Relaxed structures: Ru on AlGaSb2(001)

The contact is strained to fit the semiconductor's face, in one or more orientations, and the learned potential PET-MAD chose the terminations. DFT then relaxed each cell, with the semiconductor's middle held.

A periodic cell with two interfaces (Al27Ga20Ru119Sb45), relaxed in r2SCAN:
211
Lattice="4.3582 8.7165 0 -8.7165 4.3582 0 1.3343 3.6303 43.9223" pbc="T T T"
Sb -6.537 4.358 0
Sb -2.179 4.358 0
Sb 2.179 4.358 0
Sb -2.179 8.716 0
Sb 2.179 8.716 0
Al -2.179 2.179 1.544
Al -6.537 6.537 1.544
Al -2.179 6.537 1.544
Al 2.179 6.537 1.544
Al -2.179 10.896 1.544
Sb 0 2.179 3.088
Sb -4.358 6.537 3.088
Sb 0 6.537 3.088
Sb -4.358 10.896 3.088
Sb 0 10.896 3.088
Ga -4.358 4.358 4.62
Ga 0 4.358 4.62
Ga -4.358 8.716 4.62
Ga 0 8.716 4.62
Ga -4.358 13.075 4.62
Sb -6.537 4.358 6.152
Sb -2.179 4.358 6.152
Sb -6.537 8.716 6.152
Sb -2.179 8.716 6.152
Sb 2.179 8.716 6.152
Al -2.207 2.177 7.741
Al -2.215 6.484 7.697
Al -6.539 6.559 7.682
Al 2.209 6.562 7.719
Al -2.203 10.904 7.65
Sb -0.012 6.512 9.218
Sb 0.027 2.218 9.263
Sb -4.4 6.464 9.264
Sb -0.097 10.832 9.27
Sb -4.301 10.939 9.271
Ga -1.177 8.629 10.399
Ga -5.115 4.269 10.749
Ga -3.736 8.684 10.657
Ga -3.666 13.149 10.748
Ga 0.229 4.381 10.847
Sb 2.213 6.426 12.822
Sb -1.429 2.529 12.908
Sb -2.461 10.871 12.943
Al 1.494 3.502 13.025
Al -6.371 5.166 12.977
Sb -3.426 6.106 12.957
Sb -0.134 8.462 12.967
Al -0.685 5.366 13.082
Al 4.058 8.622 13.109
Al -4.424 8.755 13.106
Al 0.164 12 13.089
Ru 0.523 6.552 15.024
Ru -6.147 9.136 15.006
Ru -0.098 3.87 15.07
Ru -4.695 4.814 15.107
Ru -6.751 6.502 15.136
Ru -2.973 12.611 15.067
Ru -2.705 3.039 15.189
Ru -2.112 5.66 15.223
Ru -4.112 7.386 15.223
Ru 3.131 7.412 15.174
Ru -1.529 8.265 15.187
Ru 1.098 9.152 15.197
Ru -3.533 10 15.197
Ru 3.7 10.011 15.201
Ru -0.932 10.871 15.167
Ru 1.474 3.645 17.215
Ru -0.525 5.384 17.234
Ru 2.041 6.248 17.235
Ru 0.018 7.997 17.235
Ru -4.045 11.492 17.248
Ru -1.425 12.358 17.237
Ru -3.454 14.106 17.244
Ru -1.147 2.777 17.284
Ru -3.186 4.514 17.271
Ru -5.232 6.257 17.266
Ru -2.585 7.13 17.288
Ru -4.655 8.877 17.263
Ru 2.644 8.867 17.267
Ru -2.011 9.737 17.271
Ru 0.611 10.61 17.271
Ru -0.064 3.917 19.363
Ru -4.731 4.788 19.373
Ru -2.093 5.655 19.385
Ru -6.763 6.534 19.377
Ru 0.516 6.529 19.366
Ru -4.142 7.407 19.375
Ru 3.117 7.389 19.378
Ru -1.512 8.275 19.382
Ru -6.185 9.145 19.354
Ru 1.087 9.141 19.39
Ru -3.558 10.017 19.373
Ru 3.715 10.018 19.376
Ru -0.941 10.892 19.373
Ru 1.667 11.759 19.384
Ru -2.967 12.638 19.362
Ru -1.141 2.782 21.526
Ru 1.467 3.652 21.508
Ru -3.183 4.524 21.514
Ru -0.557 5.39 21.501
Ru -5.213 6.266 21.51
Ru 2.051 6.265 21.531
Ru -2.603 7.135 21.507
Ru 0.019 8.006 21.516
Ru -4.633 8.88 21.503
Ru 2.631 8.877 21.504
Ru -2.019 9.754 21.527
Ru 0.598 10.619 21.523
Ru -4.05 11.495 21.498
Ru -1.437 12.363 21.524
Ru -3.463 14.109 21.509
Ru -4.725 4.796 23.648
Ru 0.506 6.525 23.648
Ru 3.13 7.403 23.65
Ru -1.523 8.276 23.644
Ru -6.178 9.143 23.642
Ru 3.703 10.019 23.649
Ru -0.945 10.892 23.646
Ru 1.672 11.762 23.65
Ru -0.073 3.917 23.654
Ru -2.111 5.66 23.655
Ru -6.751 6.535 23.652
Ru -4.145 7.403 23.659
Ru 1.087 9.146 23.666
Ru -3.561 10.015 23.659
Ru -2.978 12.633 23.65
Ru 1.46 3.639 25.79
Ru -3.191 4.525 25.785
Ru -0.579 5.382 25.78
Ru -5.223 6.263 25.825
Ru 2.051 6.256 25.795
Ru -2.6 7.131 25.798
Ru 0.017 8.007 25.771
Ru -4.625 8.881 25.785
Ru 2.626 8.878 25.78
Ru -2.022 9.749 25.803
Ru 0.587 10.617 25.79
Ru -4.039 11.484 25.775
Ru 3.228 11.501 25.806
Ru -1.436 12.376 25.795
Ru -3.458 14.111 25.792
Ru -0.068 3.937 27.936
Ru -2.128 5.657 27.929
Ru 0.507 6.519 27.867
Ru -4.152 7.42 27.923
Ru 3.134 7.383 27.875
Ru -1.513 8.283 27.907
Ru 1.091 9.142 27.892
Ru -6.195 9.152 27.896
Ru -3.525 10.013 27.926
Ru 3.709 10.015 27.897
Ru -0.951 10.895 27.911
Ru 1.655 11.76 27.89
Ru -2.987 12.649 27.905
Ru -0.362 13.513 27.95
Ru -6.782 6.539 27.983
Ru 0.06 7.982 29.945
Ru -0.622 5.414 30.023
Ru -2.611 7.126 29.991
Ru -4.646 8.881 29.994
Ru 2.618 8.853 29.999
Ru 0.611 10.612 29.984
Ru -4.011 11.487 29.977
Ru 3.184 11.479 29.972
Ru -1.467 12.39 30
Ru 1.199 13.225 30.006
Ru -3.493 14.091 30.014
Ru 1.453 3.673 30.13
Ru -5.214 6.263 30.136
Al 2.027 6.253 30.052
Ru -1.937 9.741 30.165
Al -3.49 9.941 32.04
Al 2.069 10.425 32.024
Al -3.32 5.864 32.092
Al -2.194 13.853 32.144
Sb -0.364 3.958 32.191
Sb -1.183 7.82 32.198
Sb -0.724 11.218 32.246
Sb -4.898 12.478 32.25
Sb -5.687 8.013 32.265
Al -5.618 10.364 33.961
Sb -3.871 5.721 34.712
Sb 2.278 10.214 34.73
Sb -3.236 14.546 34.714
Sb 0.657 5.881 34.761
Sb -3.143 10.1 34.791
Ga 1.374 12.359 36.14
Ga 1.336 3.746 36.245
Ga -3.056 7.818 36.196
Ga 1.38 8.033 36.187
Ga -3.025 12.375 36.257
Sb -5.203 7.989 37.77
Sb -0.845 7.989 37.77
Sb 3.513 7.989 37.77
Sb -0.845 12.347 37.77
Sb 3.513 12.347 37.77
Al -0.845 5.809 39.314
Al -5.203 10.168 39.314
Al -0.845 10.168 39.314
Al 3.513 10.168 39.314
Al -0.845 14.526 39.314
Sb -3.024 5.809 40.859
Sb 1.334 5.809 40.859
Sb -3.024 10.168 40.859
Sb 1.334 10.168 40.859
Sb -3.024 14.526 40.859
Ga 1.334 3.63 42.391
Ga -3.024 7.989 42.391
Ga 1.334 7.989 42.391
Ga -3.024 12.347 42.391
Ga 1.334 12.347 42.391

A periodic cell with two interfaces (Al31Ga26Ru108Sb52), relaxed in r2SCAN:
217
Lattice="-8.7165 0 0 -4.3582 -13.0747 0 1.6809 6.1338 39.1289" pbc="T T T"
Sb -10.896 -8.716 0
Sb -6.537 -8.716 0
Sb -6.537 -4.358 0
Sb -2.179 -4.358 0
Sb -6.537 0 0
Sb -2.179 0 0
Al -10.896 -10.896 1.544
Al -6.537 -10.896 1.544
Al -10.896 -6.537 1.544
Al -6.537 -6.537 1.544
Al -6.537 -2.179 1.544
Al -2.179 -2.179 1.544
Sb -8.717 -10.896 3.088
Sb -4.358 -10.896 3.088
Sb -8.717 -6.537 3.088
Sb -4.358 -6.537 3.088
Sb -8.717 -2.179 3.088
Sb -4.358 -2.179 3.088
Ga -8.716 -8.716 4.62
Ga -4.358 -8.716 4.62
Ga -8.716 -4.358 4.62
Ga -4.358 -4.358 4.62
Ga -8.716 0 4.62
Ga -4.358 0 4.62
Sb -10.896 -8.717 6.152
Sb -6.537 -8.717 6.152
Sb -6.537 -4.358 6.152
Sb -2.179 -4.358 6.152
Sb -6.537 0 6.152
Sb -2.179 0 6.152
Al -2.26 -2.208 7.647
Al -10.794 -10.884 7.718
Al -6.561 -10.914 7.734
Al -6.504 -6.552 7.66
Al -6.567 -2.139 7.723
Al -10.874 -6.526 7.752
Sb -4.284 -11.145 9.242
Sb -4.395 -6.363 9.244
Sb -8.87 -2.187 9.236
Sb -8.66 -10.508 9.32
Sb -8.611 -6.559 9.3
Sb -4.373 -2.301 9.264
Ga -7.557 -4.31 10.197
Ga -4.57 0.137 10.18
Ga -4.374 -8.771 10.279
Ga -5.01 -4.332 11.063
Sb -6.967 0.311 11.424
Ga -0.94 -1.175 11.608
Ga -8.504 -7.732 11.699
Sb -11.128 -8.243 11.946
Sb -5.47 -9.043 12.742
Sb -3.939 0.466 12.783
Sb -7.287 -3.695 12.888
Sb -2.395 -5.128 13.082
Ru -7.935 -1.169 13.308
Ga -3.294 -2.342 13.362
Al -9.335 -10.068 13.475
Al -6.081 -6.336 13.492
Al -0.128 1.415 13.503
Ru -4.821 -4.233 13.696
Ru -1.767 -0.486 13.935
Ru -7.698 -8.179 13.951
Ru -3.82 -7.137 14.024
Ru -6.351 0.875 13.991
Ru -6.889 -10.847 14.08
Ru -11.752 -9.607 14.099
Al -8.685 -5.905 14.167
Al -5.684 -1.72 14.196
Al -9.553 -2.865 14.274
Ru -6.748 -4.969 15.583
Ru -2.78 -3.712 15.584
Ru -8.404 0.16 15.637
Ru -4.955 -10.247 15.731
Ru -9.746 -8.902 15.664
Ru -5.814 -7.615 15.722
Ru -10.646 -6.292 15.651
Ru -3.676 -1.08 15.666
Ru -4.499 1.542 15.708
Ru -7.58 -2.38 15.752
Ru -4.326 -5.634 16.3
Ru -2.096 0.861 16.333
Ru -7.352 -9.565 16.36
Ru -3.425 -8.283 16.362
Ru -8.228 -7.005 16.433
Ru -5.167 -3.103 16.383
Ru -1.301 -1.68 16.447
Ru -6.906 2.163 16.366
Ru -9.104 -4.355 16.466
Ru -6.026 -0.377 16.455
Ru -9.311 -10.227 17.937
Ru -6.262 -6.284 17.938
Ru -2.379 -5.02 17.948
Ru -5.389 -8.928 17.962
Ru -10.213 -7.612 17.97
Ru -7.125 -3.704 18.015
Ru -3.234 -2.385 17.955
Ru -8.007 -1.09 17.973
Ru -4.051 0.24 17.976
Ru -0.162 1.537 17.963
Ru -11.71 -9.581 18.744
Ru -7.795 -8.252 18.736
Ru -3.888 -6.953 18.734
Ru -8.671 -5.648 18.733
Ru -4.739 -4.344 18.747
Ru -9.548 -3.058 18.723
Ru -5.614 -1.727 18.73
Ru -6.488 0.87 18.749
Ru -1.681 -0.44 18.762
Ru -2.555 2.199 18.753
Ru -9.753 -8.915 20.315
Ru -5.837 -7.602 20.329
Ru -10.634 -6.301 20.315
Ru -6.708 -5.009 20.34
Ru -2.775 -3.695 20.33
Ru -7.584 -2.394 20.328
Ru -3.651 -1.086 20.316
Ru -8.445 0.226 20.334
Ru -4.521 1.531 20.317
Ru -0.598 2.846 20.334
Ru -7.351 -9.574 21.081
Ru -3.443 -8.262 21.087
Ru -8.226 -6.956 21.123
Ru -4.313 -5.641 21.126
Ru -9.108 -4.356 21.137
Ru -5.175 -3.045 21.11
Ru -1.259 -1.734 21.116
Ru -6.047 -0.436 21.097
Ru -2.119 0.876 21.084
Ru -6.919 2.194 21.078
Ru -4.952 2.859 22.641
Ru -5.418 -8.885 22.681
Ru -10.195 -7.623 22.678
Ru -6.267 -6.296 22.742
Ru -2.356 -5.007 22.725
Ru -7.131 -3.709 22.713
Ru -3.217 -2.382 22.709
Ru -8.011 -1.063 22.698
Ru -4.075 0.211 22.654
Ru -0.167 1.516 22.682
Ru -5.594 -1.737 23.431
Ru -6.491 0.902 23.416
Ru -2.556 2.183 23.41
Ru -7.374 3.496 23.434
Ru -7.787 -8.255 23.455
Ru -3.889 -6.957 23.484
Ru -8.661 -5.667 23.487
Ru -4.741 -4.331 23.478
Ru -9.531 -3.035 23.475
Ru -1.679 -0.447 23.495
Ru -4.504 1.505 24.85
Ru -9.741 -8.945 24.899
Ru -7.505 -2.382 24.902
Ru -0.645 2.858 24.933
Ru -10.638 -6.335 24.986
Ru -6.683 -4.979 25.049
Ru -2.822 -3.653 25.027
Ru -3.656 -1.101 25.001
Ru -8.419 0.264 25.022
Ru -5.867 -7.643 25.088
Ru -3.43 -8.275 25.735
Ru -9.081 -4.367 25.787
Ru -6.053 -0.331 25.802
Ru -2.114 0.841 25.847
Ru -6.906 2.213 25.776
Ru -3.066 3.423 25.796
Ru -8.288 -7.004 25.901
Ru -4.34 -5.659 25.858
Ru -1.158 -1.72 25.877
Ru -5.227 -2.939 26.217
Al -2.29 -5.031 27.187
Al -10.179 -8.185 27.262
Al -3.061 -2.283 27.263
Sb -4.759 1.735 27.404
Sb -0.329 2.304 27.443
Sb -7.814 -2.733 27.451
Ga -7.11 -8.201 27.74
Sb -4.567 -7.385 27.898
Al -8.403 -5.572 27.882
Al -0.931 -0.393 27.962
Al -4.912 -4.522 28.143
Al -5.303 -1.036 28.109
Sb -2.653 -4.728 29.843
Sb -2.964 -0.514 29.77
Sb -7.345 -0.41 29.774
Sb -6.194 4.042 29.897
Sb -6.934 -4.84 29.975
Sb -3.305 3.966 30.153
Ga -6.987 1.752 31.346
Ga -2.642 -6.936 31.387
Ga -2.656 -2.559 31.427
Ga -7.079 -2.536 31.413
Ga -2.716 1.661 31.421
Ga -7.033 -6.959 31.542
Sb -9.215 -6.941 32.977
Sb -4.856 -6.941 32.977
Sb -9.215 -2.583 32.977
Sb -4.856 -2.583 32.977
Sb -4.856 1.776 32.977
Sb -0.498 1.776 32.977
Al -9.215 -4.762 34.521
Al -4.856 -4.762 34.521
Al -4.856 -0.403 34.521
Al -0.498 -0.403 34.521
Al -4.856 3.955 34.521
Al -0.498 3.955 34.521
Sb -7.036 -4.762 36.065
Sb -2.677 -4.762 36.065
Sb -7.036 -0.403 36.065
Sb -2.677 -0.403 36.065
Sb -7.036 3.955 36.065
Sb -2.677 3.955 36.065
Ga -7.036 -6.941 37.597
Ga -2.677 -6.941 37.597
Ga -7.036 -2.583 37.597
Ga -2.677 -2.583 37.597
Ga -7.036 1.776 37.597
Ga -2.677 1.776 37.597
